Relaxed structures from a DFT study of interstitial H near the interface of pseudomorphic Si0.75Ge0.25 on Si(001)

They can include metastable forms and reference structures, such as a clean host or a free molecule. Learned potentials proposed many of the starting structures, and made any amorphous part.

A periodic cell (Ge60Si420), relaxed in HSE06:
480
Lattice="12.174 12.174 0 -12.174 12.174 0 0 0 32.9198" pbc="T T T"
Si -0.61 1.855 0.69
Ge -1.831 5.475 0.713
Si 1.83 6.684 0.707
Si -6.705 7.927 0.704
Si 5.469 7.927 0.704
Ge -3.054 9.136 0.712
Ge 9.12 9.136 0.712
Ge 0.63 10.308 0.689
Si -7.904 11.565 0.714
Si 4.27 11.565 0.714
Si -4.26 12.773 0.685
Si 7.914 12.773 0.685
Si -0.61 14.029 0.69
Si -9.137 15.205 0.709
Si 3.037 15.205 0.709
Si -5.495 16.462 0.687
Si 6.679 16.462 0.687
Ge -1.831 17.649 0.713
Si 1.83 18.858 0.707
Ge 0.63 22.482 0.689
Ge 0.013 0.026 2.086
Si -1.205 3.632 2.105
Si 2.405 4.849 2.058
Si -6.068 6.111 2.052
Si 6.106 6.111 2.052
Si -2.422 7.31 2.119
Si 1.231 8.478 2.107
Si -7.318 9.739 2.086
Si 4.856 9.739 2.086
Si -3.704 10.98 2.086
Si 8.47 10.98 2.086
Ge 0.013 12.2 2.086
Si -8.515 13.389 2.079
Si 3.659 13.389 2.079
Ge -4.864 14.618 2.081
Ge 7.31 14.618 2.081
Si -1.205 15.806 2.105
Si 2.405 17.023 2.058
Si -2.422 19.484 2.119
Si 1.231 20.652 2.107
Ge 4.248 5.497 3.437
Si -4.263 6.711 3.435
Ge 4.249 17.671 3.437
Si -4.263 18.885 3.435
Si -3.01 3.03 3.477
Si 0.603 4.276 3.459
Si -0.592 7.894 3.476
Si -9.134 9.136 3.466
Si 3.04 9.136 3.466
Si -5.505 10.354 3.461
Si 6.669 10.354 3.461
Ge -1.869 11.569 3.498
Ge 10.305 11.569 3.498
Si -10.309 12.785 3.467
Si 1.865 12.785 3.467
Si -6.705 13.97 3.461
Si 5.469 13.97 3.461
Si -3.01 15.204 3.477
Si 0.603 16.45 3.459
Si -0.592 20.067 3.476
Si 3.61 7.32 4.84
Si -4.879 8.517 4.788
Si 7.295 8.517 4.788
Si -1.2 9.708 4.828
Si -9.706 10.975 4.823
Si 2.468 10.975 4.823
Si -6.086 12.177 4.839
Si 6.088 12.177 4.839
Si 3.61 19.494 4.84
Si -1.2 21.882 4.828
Ge 1.209 2.435 4.87
Ge -3.641 4.88 4.854
Si 0.005 6.077 4.857
Si -2.455 13.42 4.896
Si 9.719 13.42 4.896
Ge 1.209 14.609 4.87
Ge -7.305 15.8 4.878
Ge 4.869 15.8 4.878
Ge -3.641 17.054 4.854
Si 0.005 18.251 4.857
Si 1.822 6.682 6.226
Ge -6.694 7.884 6.205
Ge 5.48 7.884 6.205
Ge -3.039 9.078 6.203
Ge 0.621 10.369 6.224
Si -7.913 11.618 6.201
Si 4.261 11.618 6.201
Si -4.288 12.816 6.224
Si 7.886 12.816 6.224
Si 1.822 18.856 6.226
Ge -3.039 21.252 6.203
Ge 0.621 22.543 6.224
Si -0.641 1.826 6.274
Si 3.03 3.05 6.288
Si -1.79 5.464 6.254
Si -0.641 14 6.274
Si 3.03 15.224 6.288
Si -5.466 16.426 6.265
Si 6.708 16.426 6.265
Si -1.79 17.638 6.254
Si 0 0.03 7.646
Si -1.216 3.651 7.642
Si 2.428 4.878 7.626
Si -2.452 7.246 7.62
Si 1.208 8.498 7.583
Ge -7.292 9.787 7.6
Ge 4.882 9.787 7.6
Ge -3.634 10.976 7.614
Ge 8.54 10.976 7.614
Si 0 12.203 7.646
Si -8.518 13.399 7.622
Si 3.656 13.399 7.622
Si -4.871 14.614 7.622
Si 7.303 14.614 7.622
Si -1.216 15.825 7.642
Si 2.428 17.052 7.626
Si -6.094 18.225 7.627
Si 6.08 18.225 7.627
Si -2.452 19.42 7.62
Si 1.208 20.672 7.583
Si 0.614 4.267 9.004
Si 4.261 5.443 8.991
Si -4.271 6.646 8.976
Ge -0.619 7.916 9.005
Ge 3.005 9.144 9.003
Si -5.462 10.356 9.004
Si 6.712 10.356 9.004
Si -1.797 11.576 9.027
Si 10.377 11.576 9.027
Si -10.34 12.806 8.992
Si 1.834 12.806 8.992
Si -6.697 14.029 8.982
Si 5.477 14.029 8.982
Si -3.049 15.204 8.999
Si 9.125 15.204 8.999
Si 0.614 16.441 9.004
Si 4.261 17.617 8.991
Si -4.271 18.82 8.976
Ge -0.619 20.09 9.005
Ge 3.005 21.318 9.003
Si 1.254 2.454 10.361
Si -3.69 4.842 10.356
Si 0.027 6.076 10.387
Ge 3.659 7.267 10.412
Ge -4.858 8.502 10.379
Ge 7.316 8.502 10.379
Si -1.221 9.763 10.415
Si -9.799 10.988 10.376
Si 2.375 10.988 10.376
Ge -6.056 12.202 10.38
Ge 6.118 12.202 10.38
Si -2.442 13.387 10.37
Si 9.732 13.387 10.37
Si 1.255 14.628 10.361
Si -7.308 15.819 10.385
Si 4.866 15.819 10.385
Si -3.69 17.016 10.356
Si 0.027 18.25 10.387
Ge 3.659 19.441 10.412
Si -1.221 21.937 10.415
Ge -0.583 1.796 11.748
Ge -1.856 5.509 11.738
Ge -0.583 13.97 11.748
Ge -1.856 17.683 11.738
Si 3.045 3.056 11.762
Si 1.808 6.672 11.797
Si -6.675 7.871 11.799
Si 5.499 7.871 11.799
Si -3.037 9.162 11.783
Si 9.137 9.162 11.783
Si 0.607 10.342 11.772
Ge -7.954 11.579 11.765
Ge 4.22 11.579 11.765
Si -4.221 12.803 11.792
Si 7.953 12.803 11.792
Si 3.045 15.23 11.762
Si -5.487 16.43 11.756
Si 6.687 16.43 11.756
Si 1.808 18.846 11.797
Si 0.607 22.516 11.772
Si -2.479 7.339 13.144
Si 1.239 8.524 13.127
Si -4.852 14.629 13.129
Si 7.322 14.629 13.129
Si -2.479 19.513 13.144
Si 1.239 20.698 13.127
Ge -1.218 3.659 13.18
Si 2.448 4.864 13.153
Ge -7.295 9.712 13.187
Ge 4.879 9.712 13.187
Si -3.645 10.972 13.157
Si 8.529 10.972 13.157
Si 0.01 12.132 13.166
Si -8.565 13.416 13.151
Si 3.609 13.416 13.151
Ge -1.218 15.833 13.18
Si 2.448 17.038 13.153
Si -6.079 18.234 13.162
Si 6.095 18.234 13.162
Si 0.01 24.306 13.166
Si 0.649 4.257 14.527
Si 4.263 5.478 14.53
Si -4.269 6.703 14.531
Ge -0.621 7.946 14.514
Si -1.821 11.556 14.521
Si 10.353 11.556 14.521
Si -10.347 12.745 14.522
Si 1.827 12.745 14.522
Ge -6.698 14.005 14.529
Ge 5.476 14.005 14.529
Si -3.083 15.249 14.542
Si 9.091 15.249 14.542
Si 0.649 16.431 14.527
Si 4.263 17.651 14.53
Si -4.269 18.877 14.531
Ge -0.621 20.12 14.514
Si 3.018 9.104 14.556
Si -5.441 10.359 14.555
Si 6.732 10.359 14.555
Si 3.018 21.278 14.556
Ge 1.23 2.416 15.922
Si -3.663 4.89 15.911
Ge 0.019 6.072 15.933
Si 3.658 7.293 15.91
Si -4.861 8.524 15.906
Si 7.313 8.524 15.906
Si -1.23 9.773 15.928
Si -9.743 10.941 15.905
Si 2.431 10.941 15.905
Si -6.09 12.152 15.927
Si 6.084 12.152 15.927
Ge -2.458 13.395 15.914
Ge 9.716 13.395 15.914
Ge 1.23 14.59 15.922
Si -7.302 15.856 15.925
Si 4.872 15.856 15.925
Si -3.663 17.064 15.911
Ge 0.019 18.246 15.933
Si 3.658 19.467 15.91
Si -1.23 21.947 15.928
Si -0.618 1.828 17.319
Si -1.85 5.466 17.298
Si 1.865 6.702 17.311
Si -6.691 7.919 17.267
Si 5.483 7.919 17.267
Si -3.045 9.13 17.281
Si 9.129 9.13 17.281
Si 0.606 10.358 17.279
Si -7.923 11.554 17.274
Si 4.251 11.554 17.274
Si -4.296 12.769 17.308
Si 7.878 12.769 17.308
Si -0.618 14.002 17.319
Si -9.097 15.227 17.304
Si 3.077 15.227 17.304
Si -5.477 16.45 17.282
Si 6.697 16.45 17.282
Si -1.85 17.64 17.298
Si 1.865 18.875 17.311
Si 0.606 22.532 17.279
Si -6.087 6.098 18.643
Si 6.087 6.098 18.643
Si -2.435 7.306 18.646
Si 1.222 8.532 18.645
Si -7.307 9.736 18.64
Si 4.867 9.736 18.64
Si -8.512 13.385 18.645
Si 3.662 13.385 18.645
Si -4.878 14.616 18.646
Si 7.296 14.616 18.646
Si -2.435 19.48 18.646
Si 1.222 20.706 18.645
Si -1.227 3.654 18.664
Si 2.445 4.869 18.664
Si -3.66 10.947 18.654
Si 8.514 10.947 18.654
Si -0.001 12.172 18.657
Si 12.173 12.172 18.657
Si -1.227 15.828 18.664
Si 2.445 17.043 18.664
Si 0.608 4.265 20.012
Si 4.269 5.483 20.016
Si -4.262 6.701 20.008
Si -0.606 7.913 20.003
Si -9.129 9.136 20.009
Si 3.045 9.136 20.009
Si -5.486 10.342 20.011
Si 6.688 10.342 20.011
Si -1.83 11.56 20.01
Si 10.344 11.56 20.01
Si -10.344 12.786 20.007
Si 1.83 12.786 20.007
Si -6.695 14 20.012
Si 5.479 14 20.012
Si -3.053 15.214 20.015
Si 9.121 15.214 20.015
Si 0.608 16.439 20.012
Si 4.269 17.657 20.016
Si -4.262 18.875 20.008
Si -0.606 20.087 20.003
Si 1.217 2.436 21.368
Si -3.657 4.872 21.368
Si 0.001 6.091 21.369
Si 3.652 7.309 21.371
Si -4.873 8.521 21.373
Si 7.301 8.521 21.373
Si -1.218 9.736 21.368
Si -9.736 10.961 21.369
Si 2.438 10.961 21.369
Si -6.086 12.173 21.37
Si 6.088 12.173 21.37
Si -2.439 13.387 21.371
Si 9.735 13.387 21.371
Si 1.217 14.61 21.368
Si -7.303 15.827 21.372
Si 4.871 15.827 21.372
Si -3.657 17.046 21.368
Si 0.001 18.265 21.369
Si 3.652 19.483 21.371
Si -1.218 21.91 21.368
Si -0.61 1.826 22.727
Si 3.042 3.047 22.729
Si -1.827 5.479 22.726
Si 1.826 6.699 22.73
Si -6.698 7.914 22.733
Si 5.476 7.914 22.733
Si -3.044 9.129 22.73
Si 9.13 9.129 22.73
Si 0.608 10.349 22.727
Si -7.912 11.569 22.73
Si 4.262 11.569 22.73
Si -4.261 12.778 22.732
Si 7.913 12.778 22.732
Si -0.61 14 22.727
Si 3.042 15.221 22.729
Si -5.478 16.434 22.732
Si 6.696 16.434 22.732
Si -1.827 17.653 22.726
Si 1.826 18.873 22.73
Si 0.608 22.523 22.727
Si -0.002 0.001 24.088
Si -1.219 3.653 24.087
Si 2.433 4.872 24.089
Si -6.089 6.087 24.091
Si 6.085 6.087 24.091
Si -2.436 7.303 24.089
Si 1.216 8.525 24.089
Si -7.305 9.742 24.09
Si 4.869 9.742 24.09
Si -3.652 10.955 24.093
Si 8.522 10.955 24.093
Si -0.001 12.175 24.088
Si -8.523 13.395 24.088
Si 3.651 13.395 24.088
Si -4.869 14.607 24.09
Si 7.305 14.607 24.09
Si -1.219 15.827 24.087
Si 2.433 17.046 24.089
Si -2.436 19.477 24.089
Si 1.216 20.699 24.089
Si -3.043 3.042 25.449
Si 0.607 4.263 25.449
Si 4.259 5.478 25.449
Si -4.261 6.694 25.45
Si -0.61 7.914 25.449
Si -9.131 9.134 25.448
Si 3.043 9.134 25.448
Si -10.35 12.786 25.448
Si 1.824 12.786 25.448
Si -6.697 14 25.448
Si 5.477 14 25.448
Si -3.043 15.216 25.449
Si 0.607 16.437 25.449
Si 4.259 17.652 25.449
Si -4.261 18.868 25.45
Si -0.61 20.088 25.449
Si -5.479 10.347 25.451
Si 6.695 10.347 25.451
Si -1.826 11.567 25.452
Si 10.348 11.567 25.452
Si 1.217 2.438 26.809
Si -3.655 4.866 26.809
Si -0.002 6.088 26.81
Si 3.65 7.306 26.805
Si -4.868 8.52 26.808
Si 7.306 8.52 26.808
Si -1.217 9.74 26.81
Si -9.74 10.96 26.807
Si 2.434 10.96 26.807
Si -6.09 12.174 26.809
Si 6.084 12.174 26.809
Si -2.435 13.393 26.813
Si 9.739 13.393 26.813
Si 1.217 14.612 26.809
Si -7.305 15.825 26.807
Si 4.869 15.825 26.807
Si -3.655 17.04 26.809
Si -0.002 18.262 26.81
Si 3.65 19.48 26.805
Si -1.217 21.914 26.81
Si -0.607 1.83 28.172
Si 3.045 3.046 28.168
Si -1.83 5.474 28.169
Si 1.827 6.699 28.167
Si -6.696 7.91 28.163
Si 5.478 7.91 28.163
Si -3.044 9.133 28.17
Si 9.13 9.133 28.17
Si 0.611 10.35 28.167
Si -7.916 11.567 28.17
Si 4.258 11.567 28.17
Si -4.265 12.783 28.169
Si 7.909 12.783 28.169
Si -0.607 14.004 28.172
Si 3.045 15.22 28.168
Si -5.482 16.431 28.17
Si 6.692 16.431 28.17
Si -1.83 17.648 28.169
Si 1.827 18.873 28.167
Si 0.611 22.524 28.167
Si -1.218 3.654 29.537
Si 2.436 4.874 29.526
Si 6.078 6.084 29.526
Si -2.441 7.301 29.524
Si 1.221 8.525 29.527
Si -7.302 9.735 29.52
Si 4.872 9.735 29.52
Si -3.654 10.96 29.531
Si 8.52 10.96 29.531
Si -12.169 12.176 29.527
Si 0.005 12.176 29.527
Si -8.522 13.395 29.532
Si 3.652 13.395 29.532
Si -4.876 14.605 29.532
Si 7.298 14.605 29.532
Si -1.218 15.828 29.537
Si 2.436 17.048 29.526
Si 6.078 18.258 29.526
Si -2.441 19.475 29.524
Si 1.221 20.699 29.527
Si 0.616 4.265 30.89
Si 4.255 5.48 30.897
Si -4.273 6.696 30.881
Si -0.611 7.908 30.875
Si -9.12 9.125 30.887
Si 3.054 9.125 30.887
Si -5.484 10.35 30.886
Si 6.69 10.35 30.886
Si -1.823 11.574 30.884
Si 10.351 11.574 30.884
Si -10.346 12.784 30.892
Si 1.828 12.784 30.892
Si -6.701 14.001 30.901
Si 5.473 14.001 30.901
Si -3.05 15.213 30.891
Si 9.124 15.213 30.891
Si 0.616 16.439 30.89
Si 4.255 17.654 30.897
Si -4.273 18.87 30.881
Si -0.611 20.082 30.875
Si -3.68 4.867 32.235
Si 0.02 6.098 32.243
Si -4.9 8.515 32.239
Si 7.274 8.515 32.239
Si -1.221 9.735 32.217
Si -9.699 10.961 32.237
Si 2.475 10.961 32.237
Si -3.68 17.041 32.235
Si 0.02 18.272 32.243
Si -1.221 21.909 32.217
Si 1.22 2.438 32.252
Si 3.649 7.304 32.265
Si -6.088 12.171 32.256
Si 6.086 12.171 32.256
Si -2.431 13.392 32.257
Si 9.743 13.392 32.257
Si 1.22 14.612 32.252
Si -7.318 15.828 32.262
Si 4.856 15.828 32.262
Si 3.649 19.478 32.265

A periodic cell (Ge60HSi420, charge +1), relaxed in HSE06:
481
Lattice="12.174 12.174 0 -12.174 12.174 0 0 0 32.9198" pbc="T T T"
Si -0.613 1.854 0.688
Ge -1.833 5.474 0.71
Si 1.828 6.683 0.705
Si -6.707 7.925 0.702
Si 5.467 7.926 0.702
Ge -3.056 9.135 0.709
Ge 9.119 9.134 0.71
Ge 0.628 10.307 0.686
Si -7.906 11.564 0.711
Si 4.268 11.565 0.712
Si -4.262 12.772 0.682
Si 7.913 12.773 0.683
Si -0.612 14.028 0.688
Si -9.139 15.204 0.707
Si 3.036 15.204 0.707
Si -5.497 16.461 0.684
Si 6.677 16.462 0.685
Ge -1.832 17.647 0.71
Si 1.828 18.855 0.704
Ge 0.628 22.48 0.686
Si -6.07 6.109 2.05
Si 6.104 6.109 2.048
Ge 0.01 0.024 2.082
Si -1.208 3.631 2.101
Si 2.402 4.848 2.055
Si -2.426 7.309 2.116
Si 1.228 8.477 2.104
Si -7.32 9.737 2.082
Si 4.854 9.738 2.083
Si -3.707 10.979 2.082
Si 8.468 10.979 2.083
Ge 0.011 12.199 2.083
Si -8.517 13.387 2.075
Si 3.657 13.388 2.076
Ge -4.866 14.617 2.078
Ge 7.307 14.617 2.078
Si -1.206 15.805 2.102
Si 2.404 17.022 2.056
Si -2.424 19.482 2.115
Si 1.228 20.649 2.102
Ge 4.245 5.496 3.432
Si -4.266 6.71 3.432
Ge 4.246 17.669 3.434
Si -4.265 18.883 3.431
Si -3.013 3.029 3.473
Si 0.599 4.274 3.454
Si -0.596 7.893 3.472
Si 3.037 9.136 3.461
Si -5.508 10.352 3.456
Si 6.666 10.353 3.456
Ge -1.872 11.569 3.491
Ge 10.302 11.568 3.493
Si -10.312 12.782 3.462
Si 1.863 12.784 3.464
Si -6.708 13.968 3.456
Si 5.466 13.97 3.458
Si -3.012 15.201 3.473
Si 0.601 16.448 3.456
Si -0.594 20.065 3.472
Si 3.036 21.306 3.459
Ge -3.645 4.878 4.85
Si -0.002 6.075 4.85
Si 3.605 7.318 4.834
Si -4.883 8.516 4.784
Si 7.292 8.515 4.782
Si -1.206 9.708 4.821
Si -9.712 10.969 4.814
Si 2.465 10.974 4.819
Si -6.089 12.175 4.834
Si 6.085 12.176 4.835
Ge -3.643 17.052 4.848
Si 3.607 19.492 4.837
Si -1.202 21.881 4.822
Ge 1.204 2.432 4.863
Si -2.457 13.418 4.891
Si 9.716 13.418 4.891
Ge 1.207 14.608 4.867
Ge -7.31 15.797 4.87
Ge 4.866 15.798 4.874
Si 0.003 18.25 4.852
Si -1.794 5.463 6.249
Si 1.815 6.681 6.216
Ge -6.697 7.881 6.202
Ge 5.475 7.883 6.196
Ge -3.043 9.077 6.197
Ge 0.613 10.372 6.215
Si -7.918 11.608 6.189
Si 4.258 11.618 6.196
Si -4.29 12.813 6.218
Si 7.882 12.816 6.219
Si -1.792 17.635 6.247
Si 1.819 18.854 6.222
Ge -3.042 21.252 6.195
Ge 0.617 22.54 6.218
Si -0.645 1.825 6.269
Si 3.024 3.046 6.278
Si -0.643 13.998 6.27
Si 3.027 15.222 6.284
Si -5.47 16.423 6.256
Si 6.704 16.425 6.262
Si -0.006 0.026 7.638
Si -1.222 3.649 7.636
Si 2.417 4.875 7.613
Si -2.459 7.245 7.614
Si 1.193 8.497 7.569
Ge -7.295 9.785 7.596
Ge 4.879 9.786 7.593
Ge -3.637 10.975 7.61
Ge 8.539 10.976 7.606
Si -0.004 12.203 7.643
Si -8.531 13.386 7.603
Si 3.654 13.398 7.618
Si -4.874 14.611 7.614
Si 7.3 14.613 7.619
Si -1.217 15.824 7.636
Si 2.427 17.051 7.622
Si -6.101 18.223 7.614
Si 6.076 18.223 7.623
Si -2.451 19.42 7.611
Si 1.207 20.67 7.578
Si 0.607 4.265 8.998
Si 4.252 5.439 8.972
Si -4.275 6.645 8.972
Ge -0.629 7.917 8.998
Ge 2.988 9.155 8.981
Si -5.464 10.353 9
Si 6.708 10.361 8.996
Si -1.801 11.575 9.023
Si 10.372 11.576 9.021
Si -10.347 12.799 8.984
Si 1.831 12.806 8.988
Si -6.707 14.003 8.954
Si 5.473 14.03 8.979
Si -3.05 15.199 8.991
Si 9.121 15.204 8.995
Si 0.612 16.438 8.999
Si 4.259 17.615 8.988
Si -4.274 18.818 8.958
Ge -0.622 20.088 9.001
Ge 3.003 21.315 8.999
Si -7.346 15.786 10.339
Si -3.69 17.021 10.339
Si 1.241 2.447 10.35
Si -3.696 4.841 10.352
Si 0.013 6.074 10.378
Ge 3.622 7.266 10.379
Ge -4.861 8.5 10.376
Ge 7.328 8.502 10.36
Si -1.227 9.763 10.411
Si -9.802 10.985 10.37
Si 2.369 10.988 10.374
Ge -6.059 12.199 10.377
Ge 6.116 12.203 10.377
Si -2.444 13.386 10.368
Si 9.727 13.385 10.364
Si 1.255 14.628 10.358
Si 4.864 15.818 10.382
Si 0.027 18.249 10.382
Ge 3.658 19.44 10.408
Si -1.219 21.938 10.408
Ge -0.591 1.793 11.745
Ge -1.864 5.51 11.734
Si 5.466 7.929 11.743
Ge -0.581 13.964 11.743
Si -5.502 16.358 11.684
Ge -1.852 17.663 11.733
Si 3.028 3.042 11.753
Si 1.789 6.674 11.791
Si -6.676 7.87 11.797
Si -3.041 9.162 11.78
Si 9.134 9.18 11.778
Si 0.601 10.342 11.769
Ge -7.956 11.574 11.761
Ge 4.217 11.584 11.761
Si -4.221 12.802 11.789
Si 7.949 12.808 11.788
Si 3.044 15.229 11.76
Si 6.683 16.431 11.754
Si 1.809 18.843 11.796
Si 0.607 22.517 11.771
Si 5.785 5.958 12.928
Si 2.39 4.845 13.134
Si -2.483 7.339 13.142
Si 1.229 8.525 13.124
Si -8.571 13.409 13.146
Si -4.858 14.622 13.138
Si 7.314 14.629 13.129
Si -2.403 19.537 13.111
Si 1.263 20.705 13.122
Ge -1.241 3.653 13.174
Ge -7.288 9.712 13.185
Ge 4.868 9.723 13.2
Si -3.644 10.972 13.157
Si 8.535 10.984 13.158
Si 0.009 12.131 13.167
Si 3.606 13.417 13.152
Ge -1.205 15.826 13.181
Si 2.452 17.038 13.153
Si 6.095 18.234 13.162
Si 0.011 24.308 13.165
H -5.184 18.399 13.93
Si 0.614 4.246 14.531
Si 4.173 5.449 14.549
Si -4.271 6.703 14.532
Ge -0.627 7.947 14.515
Si 6.736 10.374 14.549
Si -1.821 11.556 14.521
Si 10.357 11.562 14.525
Si -10.348 12.744 14.524
Si 1.825 12.746 14.522
Ge -6.705 13.993 14.528
Ge 5.471 14.007 14.53
Si -3.073 15.248 14.535
Si 9.078 15.247 14.544
Si 0.658 16.429 14.53
Si 4.266 17.652 14.532
Ge -0.577 20.134 14.533
Si 3.004 9.108 14.556
Si -5.438 10.358 14.555
Si 3.031 21.281 14.561
Si -3.96 18.984 14.758
Ge 1.23 2.415 15.924
Si -3.664 4.892 15.913
Ge 0.014 6.074 15.933
Si 3.65 7.305 15.91
Si -4.858 8.524 15.908
Si -1.231 9.774 15.93
Si -9.738 10.942 15.907
Si 2.428 10.945 15.909
Si -6.088 12.147 15.93
Si 6.082 12.158 15.932
Ge -2.457 13.395 15.917
Ge 9.717 13.4 15.918
Ge 1.235 14.588 15.927
Si -7.297 15.844 15.923
Si 4.873 15.858 15.928
Ge 0.039 18.242 15.942
Si 3.666 19.468 15.913
Si -1.219 21.959 15.935
Si 7.315 8.592 15.969
Si -3.604 17.02 15.983
Si -0.617 1.83 17.324
Si -1.852 5.467 17.301
Si 1.861 6.7 17.315
Si -6.686 7.92 17.271
Si 5.477 7.91 17.281
Si -3.045 9.132 17.284
Si 0.605 10.358 17.282
Si -7.921 11.555 17.279
Si 4.25 11.555 17.276
Si -4.296 12.77 17.311
Si 7.88 12.773 17.313
Si -0.614 14.001 17.322
Si -9.096 15.228 17.308
Si 3.081 15.227 17.308
Si -5.481 16.456 17.293
Si 6.698 16.452 17.285
Si -1.799 17.636 17.347
Si 1.879 18.878 17.321
Si -3.015 21.33 17.321
Si 0.616 22.537 17.288
Si -6.084 6.099 18.648
Si -2.435 7.308 18.649
Si 1.222 8.533 18.649
Si -7.304 9.736 18.644
Si 4.866 9.739 18.645
Si -8.509 13.386 18.648
Si 3.664 13.386 18.65
Si 0.003 0.002 18.664
Si -1.226 3.656 18.667
Si 2.447 4.87 18.667
Si 6.09 6.099 18.659
Si -3.659 10.948 18.657
Si 8.52 10.968 18.679
Si 0.001 12.171 18.661
Si -4.875 14.615 18.65
Si 7.297 14.619 18.65
Si -1.204 15.812 18.695
Si 2.453 17.041 18.672
Si -2.425 19.483 18.667
Si 1.228 20.707 18.652
Si 0.609 4.266 20.016
Si 4.268 5.482 20.024
Si -4.26 6.703 20.012
Si -0.605 7.913 20.006
Si -9.125 9.137 20.015
Si 3.044 9.135 20.014
Si -5.483 10.344 20.014
Si 6.69 10.343 20.018
Si -1.829 11.56 20.014
Si 10.354 11.57 20.027
Si -10.34 12.789 20.013
Si 1.832 12.786 20.011
Si -6.693 14.001 20.017
Si 5.481 14 20.017
Si -3.05 15.214 20.023
Si 9.123 15.216 20.019
Si 0.626 16.436 20.032
Si 4.276 17.658 20.023
Si -4.257 18.877 20.02
Si -0.594 20.092 20.018
Si 1.22 2.439 21.373
Si -3.654 4.874 21.372
Si 0.003 6.092 21.373
Si 3.653 7.31 21.377
Si -4.871 8.522 21.377
Si 7.303 8.524 21.382
Si -1.217 9.736 21.372
Si -9.733 10.963 21.374
Si 2.439 10.962 21.373
Si -6.083 12.173 21.373
Si 6.089 12.174 21.375
Si -2.437 13.386 21.376
Si 9.739 13.395 21.381
Si 1.227 14.605 21.381
Si -7.301 15.827 21.378
Si 4.875 15.827 21.378
Si -3.653 17.045 21.377
Si 0.007 18.265 21.38
Si 3.655 19.483 21.376
Si -1.214 21.914 21.379
Si -0.606 1.83 22.735
Si 3.043 3.048 22.734
Si -1.825 5.48 22.73
Si 1.826 6.7 22.735
Si -6.695 7.915 22.737
Si 5.478 7.914 22.738
Si -3.043 9.13 22.734
Si 9.133 9.131 22.737
Si 0.609 10.35 22.73
Si -7.91 11.57 22.734
Si 4.263 11.569 22.735
Si -4.26 12.778 22.737
Si 7.915 12.779 22.737
Si -0.608 14 22.732
Si 3.049 15.22 22.738
Si -5.476 16.435 22.738
Si 6.699 16.435 22.737
Si -1.823 17.654 22.733
Si 1.831 18.875 22.738
Si 0.614 22.526 22.734
Si 0.001 0.004 24.094
Si -1.216 3.656 24.093
Si 2.434 4.873 24.093
Si -6.087 6.087 24.094
Si 6.087 6.087 24.096
Si -2.434 7.303 24.092
Si 1.217 8.526 24.093
Si -7.303 9.742 24.093
Si 4.871 9.742 24.094
Si -3.65 10.954 24.096
Si 8.524 10.956 24.098
Si 0 12.174 24.092
Si -8.521 13.395 24.092
Si 3.655 13.393 24.096
Si -4.867 14.606 24.094
Si 7.307 14.607 24.094
Si -1.216 15.826 24.092
Si 2.436 17.046 24.095
Si -2.434 19.477 24.094
Si 1.219 20.7 24.095
Si -3.042 3.042 25.452
Si 0.609 4.265 25.453
Si 4.26 5.479 25.452
Si -4.259 6.694 25.452
Si -0.609 7.914 25.452
Si -9.129 9.135 25.452
Si 3.043 9.134 25.451
Si -5.478 10.347 25.454
Si 6.696 10.347 25.454
Si -1.825 11.566 25.455
Si 10.35 11.568 25.455
Si -10.348 12.787 25.452
Si 1.825 12.786 25.451
Si -6.695 14 25.451
Si 5.48 13.999 25.453
Si -3.042 15.215 25.452
Si 0.609 16.437 25.452
Si 4.262 17.653 25.453
Si -4.259 18.868 25.453
Si -0.608 20.089 25.453
Si 1.218 2.439 26.812
Si -3.655 4.866 26.811
Si -0.002 6.089 26.813
Si 3.651 7.306 26.807
Si -4.868 8.52 26.81
Si 7.306 8.52 26.811
Si -1.217 9.74 26.812
Si -9.738 10.961 26.81
Si 2.435 10.96 26.81
Si -6.089 12.174 26.811
Si 6.086 12.173 26.812
Si -2.434 13.392 26.815
Si 9.74 13.393 26.816
Si 1.217 14.612 26.812
Si -7.305 15.825 26.809
Si 4.87 15.825 26.81
Si -3.654 17.039 26.812
Si -0.001 18.262 26.813
Si 3.652 19.48 26.807
Si -1.217 21.914 26.813
Si -0.607 1.83 28.174
Si 3.045 3.046 28.17
Si -1.829 5.474 28.17
Si 1.827 6.699 28.169
Si -6.695 7.91 28.165
Si 5.478 7.91 28.164
Si -3.044 9.132 28.171
Si 9.13 9.132 28.172
Si 0.611 10.349 28.169
Si -7.915 11.567 28.172
Si 4.259 11.567 28.172
Si -4.265 12.782 28.17
Si 7.91 12.782 28.171
Si -0.607 14.004 28.174
Si 3.045 15.219 28.17
Si -5.482 16.431 28.171
Si 6.692 16.431 28.172
Si -1.829 17.648 28.17
Si 1.827 18.873 28.168
Si 0.611 22.524 28.169
Si -1.219 3.654 29.538
Si 2.436 4.874 29.527
Si 6.077 6.083 29.527
Si -2.442 7.3 29.524
Si 1.221 8.525 29.528
Si -7.302 9.735 29.521
Si 4.871 9.735 29.521
Si -3.654 10.959 29.531
Si 8.52 10.959 29.532
Si -12.169 12.176 29.527
Si 0.005 12.175 29.527
Si -8.523 13.395 29.532
Si 3.651 13.395 29.533
Si -4.876 14.605 29.532
Si 7.298 14.605 29.533
Si -1.219 15.827 29.537
Si 2.436 17.047 29.526
Si 6.078 18.257 29.527
Si -2.441 19.474 29.524
Si 1.221 20.699 29.528
Si 0.615 4.265 30.889
Si 4.255 5.48 30.897
Si -4.273 6.696 30.881
Si -0.611 7.907 30.875
Si -9.12 9.124 30.886
Si 3.054 9.125 30.887
Si -5.484 10.349 30.886
Si 6.69 10.349 30.886
Si -1.823 11.573 30.883
Si 10.351 11.573 30.883
Si -10.347 12.783 30.892
Si 1.827 12.783 30.892
Si -6.701 14.001 30.9
Si 5.473 14.001 30.9
Si -3.051 15.213 30.89
Si 9.123 15.213 30.891
Si 0.615 16.438 30.889
Si 4.255 17.653 30.896
Si -4.273 18.87 30.881
Si -0.611 20.081 30.874
Si -3.682 4.866 32.234
Si 0.018 6.097 32.242
Si -4.902 8.514 32.238
Si 7.272 8.514 32.238
Si -1.223 9.735 32.215
Si -9.7 10.96 32.236
Si 2.474 10.96 32.236
Si -3.682 17.039 32.233
Si 0.018 18.27 32.241
Si -1.222 21.908 32.215
Si 1.218 2.437 32.251
Si 3.648 7.304 32.264
Si -6.09 12.17 32.255
Si 6.084 12.17 32.255
Si -2.433 13.392 32.256
Si 9.741 13.391 32.256
Si 1.219 14.611 32.251
Si -7.32 15.827 32.261
Si 4.854 15.827 32.261
Si 3.648 19.477 32.263
